Crystal record: Ra2GeO4 (I4/mmm)

The starting structure is a guess, made by putting other elements into a known structure and scaling its cell.

The geometry is from HSE06 (540 eV cutoff) under symmetry constraints. Values from r2SCAN, the machine-learned potential PET-MAD-S 1.6 and r2SCAN+D3(BJ) follow a separate relaxation.

Computing times, on virtual CPUs of a shared AMD EPYC server
Method | k-points | One run
HSE06 | 7×7×7 | 56 s on 6 CPUs
r2SCAN | 7×7×7 | 41 s on 1 CPU
r2SCAN+D3(BJ) | 7×7×7 | 20 s on 1 CPU
HISS | 4×4×4 | 43 s on 2 CPUs
PET-MAD-S 1.6 | n/a | under 1 s on 1 CPU
One run is the wall time to compute the 7-atom cell from scratch, at fixed geometry with those k-points, plus any analysis of its bands, orbitals and charges, which differs between methods. Semilocal runs correct the energies, forces and stresses of HISS for a coarse k-mesh, and a single run's time leaves them out.

Spin-orbit coupling is left out of the properties listed below, though the crystal holds Ra.

The crystal is tetragonal (I4/mmm). Its primitive cell in extended XYZ format, in Å:
7
Lattice="0 -4.0547 0 -4.0547 0 0 2.0274 -2.0274 -6.7436" pbc="T T T"
O 0 -2.027 0
O -2.027 0 0
O -2.027 -2.027 -4.899
O 0 -4.055 -1.844
Ge 0 0 0
Ra -2.027 -2.027 -1.917
Ra 0 -4.055 -4.827

Ge has 6 O at 1.84 to 2.03 Å.

Band gap (eV): HSE06 gives 3.77, r2SCAN gives 2.77, r2SCAN+D3(BJ) gives 2.84
Formation energy (eV/atom): HSE06 gives −2.227, r2SCAN gives −2.419, r2SCAN+D3(BJ) gives −2.483
Volume per atom (Å³): HSE06 gives 15.84, r2SCAN gives 15.95, PET-MAD-S 1.6 gives 16.05, r2SCAN+D3(BJ) gives 15.77
Bulk modulus (GPa): PET-MAD-S 1.6 gives 81
Harmonic-mean electron mass (m_e): r2SCAN gives 0.336, r2SCAN+D3(BJ) gives 0.341
Harmonic-mean hole mass (m_e): r2SCAN gives 1.48, r2SCAN+D3(BJ) gives 1.43
Shear modulus (GPa): PET-MAD-S 1.6 gives 48
Debye temperature from elasticity (K): PET-MAD-S 1.6 gives 307

In HSE06 the gap is indirect.

At 0 K, PBEsol in a DFT program finds no imaginary vibration at the zone centre.